Relaxed structures: P63/mmc Ti(0001) on Fm-3m LiBr(100)

12 cells of Ti(0001) on 6 of LiBr(100), with [11-20] along [01-3]; the film is strained by +3.3% and −3.6% in the plane and −0.2% along its normal. The learned potential PET-MAD placed the film on the substrate, for up to three pairs of terminations. DFT then relaxed up to 6 Å on each side of the interface, with the rest of the substrate held and the rest of the film rigid, and the same atoms of each slab alone.

The interface (Br42Li42Ti60), relaxed in r2SCAN+rVV10:
144
Lattice="3.8478 7.6956 0 -7.6956 7.6956 0 0 0 43.2" pbc="T T F"
Br -1.922 5.768 7.531
Br 1.925 5.768 7.531
Br -5.77 9.615 7.531
Br -1.922 9.615 7.531
Br 1.925 9.615 7.531
Br -1.922 13.463 7.531
Li -3.846 3.849 7.766
Li 0.002 3.849 7.766
Li -7.694 7.697 7.766
Li -3.846 7.697 7.766
Li 0.002 7.697 7.766
Li -3.846 11.545 7.766
Li -1.912 1.931 10.245
Li -5.76 5.779 10.245
Li -1.912 5.779 10.245
Li 1.936 5.779 10.245
Li -5.76 9.627 10.245
Li -1.912 9.627 10.245
Br 0.002 3.845 10.329
Br -3.846 7.692 10.329
Br 0.002 7.692 10.329
Br -3.846 11.54 10.329
Br 0.002 11.54 10.329
Br -3.846 15.388 10.329
Li 0 0 13.011
Br -1.924 1.924 13.011
Li -3.848 3.848 13.011
Li 0 3.848 13.011
Br -5.772 5.772 13.011
Br -1.924 5.772 13.011
Br 1.924 5.772 13.011
Li -3.848 7.696 13.011
Li 0 7.696 13.011
Br -5.772 9.62 13.011
Br -1.924 9.62 13.011
Li -3.848 11.543 13.011
Br 0 0 15.732
Li -1.924 1.924 15.732
Br -3.848 3.848 15.732
Br 0 3.848 15.732
Li -5.772 5.772 15.732
Li -1.924 5.772 15.732
Li 1.924 5.772 15.732
Br -3.848 7.696 15.732
Br 0 7.696 15.732
Li -5.772 9.62 15.732
Li -1.924 9.62 15.732
Br -3.848 11.543 15.732
Li 0 0 18.453
Br -1.924 1.924 18.453
Li -3.848 3.848 18.453
Li 0 3.848 18.453
Br -5.772 5.772 18.453
Br -1.924 5.772 18.453
Br 1.924 5.772 18.453
Li -3.848 7.696 18.453
Li 0 7.696 18.453
Br -5.772 9.62 18.453
Br -1.924 9.62 18.453
Li -3.848 11.543 18.453
Li -1.923 1.951 21.09
Li -1.919 5.735 21.093
Li -5.799 9.629 21.119
Li -1.894 9.635 21.115
Br -0.042 11.539 21.143
Br 0.061 3.84 21.173
Li -5.745 5.765 21.177
Li 1.901 5.774 21.155
Br -7.663 7.664 21.187
Br -0.005 7.697 21.158
Br -3.869 7.766 21.198
Br -3.855 11.533 21.23
Br -1.917 5.821 23.665
Br 1.922 9.557 23.665
Li -3.833 7.521 23.895
Li -3.85 11.624 23.871
Li 0.007 0.08 23.989
Li -0.005 7.685 23.996
Br -1.984 13.462 23.964
Br 2.008 5.764 24.206
Br -5.623 9.663 24.241
Br -2.025 9.685 24.281
Li -0.288 3.846 24.35
Li -3.646 3.857 24.354
Ti -2.108 6.266 26.411
Ti 1.958 9.207 26.367
Ti -3.835 9.005 26.541
Ti -5.501 11.604 26.483
Ti -4.89 6.369 26.628
Ti -2.32 11.552 26.554
Ti 0.714 6.49 26.749
Ti -0.755 9.003 26.684
Ti -6.834 9.054 26.698
Ti -4.031 14.096 26.737
Ti -3.327 3.84 27.098
Ti -0.544 3.868 27.095
Ti -2.375 8.06 28.736
Ti -3.959 10.691 28.698
Ti -5.293 8.041 28.794
Ti 3.343 8.063 28.84
Ti -2.566 13.134 28.845
Ti 2.101 5.424 28.851
Ti 0.53 8.137 28.925
Ti -1.174 10.598 28.925
Ti -1.955 2.755 29.032
Ti 1.008 2.882 28.986
Ti -3.616 5.621 28.96
Ti -0.848 5.619 28.953
Ti -3.374 3.854 31.214
Ti -0.488 3.854 31.214
Ti -4.977 6.42 31.214
Ti -2.092 6.42 31.214
Ti 0.794 6.42 31.214
Ti -6.581 8.985 31.214
Ti -3.695 8.985 31.214
Ti -0.809 8.985 31.214
Ti 2.077 8.985 31.214
Ti -5.298 11.55 31.214
Ti -2.412 11.55 31.214
Ti -4.016 14.115 31.214
Ti -0.397 0.399 33.564
Ti -2 2.964 33.564
Ti 0.886 2.964 33.564
Ti -3.603 5.529 33.564
Ti -0.718 5.529 33.564
Ti 2.168 5.529 33.564
Ti -5.207 8.094 33.564
Ti -2.321 8.094 33.564
Ti 0.565 8.094 33.564
Ti -3.924 10.66 33.564
Ti -1.038 10.66 33.564
Ti -2.642 13.225 33.564
Ti -3.416 3.849 35.733
Ti -0.53 3.849 35.733
Ti -5.019 6.414 35.733
Ti -2.134 6.414 35.733
Ti 0.752 6.414 35.733
Ti -6.623 8.979 35.733
Ti -3.737 8.979 35.733
Ti -0.851 8.979 35.733
Ti 2.035 8.979 35.733
Ti -5.34 11.544 35.733
Ti -2.454 11.544 35.733
Ti -4.057 14.11 35.733

The strained slab of P63/mmc Ti(0001) alone (Ti60), relaxed in r2SCAN+rVV10:
60
Lattice="3.8478 7.6956 0 -7.6956 7.6956 0 0 0 22.4" pbc="T T F"
Ti -3.446 3.824 6.716
Ti -0.561 3.823 6.716
Ti -5.05 6.388 6.713
Ti -2.163 6.389 6.713
Ti 0.723 6.387 6.715
Ti -6.652 8.954 6.714
Ti -3.766 8.953 6.717
Ti -0.881 8.955 6.716
Ti 2.006 8.954 6.713
Ti -5.371 11.52 6.712
Ti -2.485 11.519 6.712
Ti -4.087 14.084 6.718
Ti -2.068 2.908 8.863
Ti 0.82 2.909 8.862
Ti -3.669 5.477 8.862
Ti -0.785 5.475 8.863
Ti 2.101 5.473 8.864
Ti -5.275 8.039 8.863
Ti -2.386 8.039 8.864
Ti 0.5 8.04 8.861
Ti 3.384 8.042 8.863
Ti -3.992 10.607 8.861
Ti -1.107 10.606 8.863
Ti -2.706 13.169 8.863
Ti -3.409 3.828 11.203
Ti -0.523 3.828 11.203
Ti -5.013 6.393 11.203
Ti -2.127 6.393 11.203
Ti 0.759 6.393 11.203
Ti -6.616 8.958 11.203
Ti -3.73 8.958 11.203
Ti -0.844 8.958 11.203
Ti 2.042 8.958 11.203
Ti -5.333 11.523 11.203
Ti -2.447 11.523 11.203
Ti -4.051 14.089 11.203
Ti -2.035 2.937 13.553
Ti 0.85 2.937 13.553
Ti -3.639 5.503 13.553
Ti -0.753 5.503 13.553
Ti 2.133 5.503 13.553
Ti -5.242 8.068 13.553
Ti -2.356 8.068 13.553
Ti 0.53 8.068 13.553
Ti 3.416 8.068 13.553
Ti -3.959 10.633 13.553
Ti -1.073 10.633 13.553
Ti -2.677 13.198 13.553
Ti -3.451 3.822 15.723
Ti -0.565 3.822 15.723
Ti -5.054 6.388 15.723
Ti -2.169 6.388 15.723
Ti 0.717 6.388 15.723
Ti -6.658 8.953 15.723
Ti -3.772 8.953 15.723
Ti -0.886 8.953 15.723
Ti 2 8.953 15.723
Ti -5.375 11.518 15.723
Ti -2.489 11.518 15.723
Ti -4.093 14.083 15.723
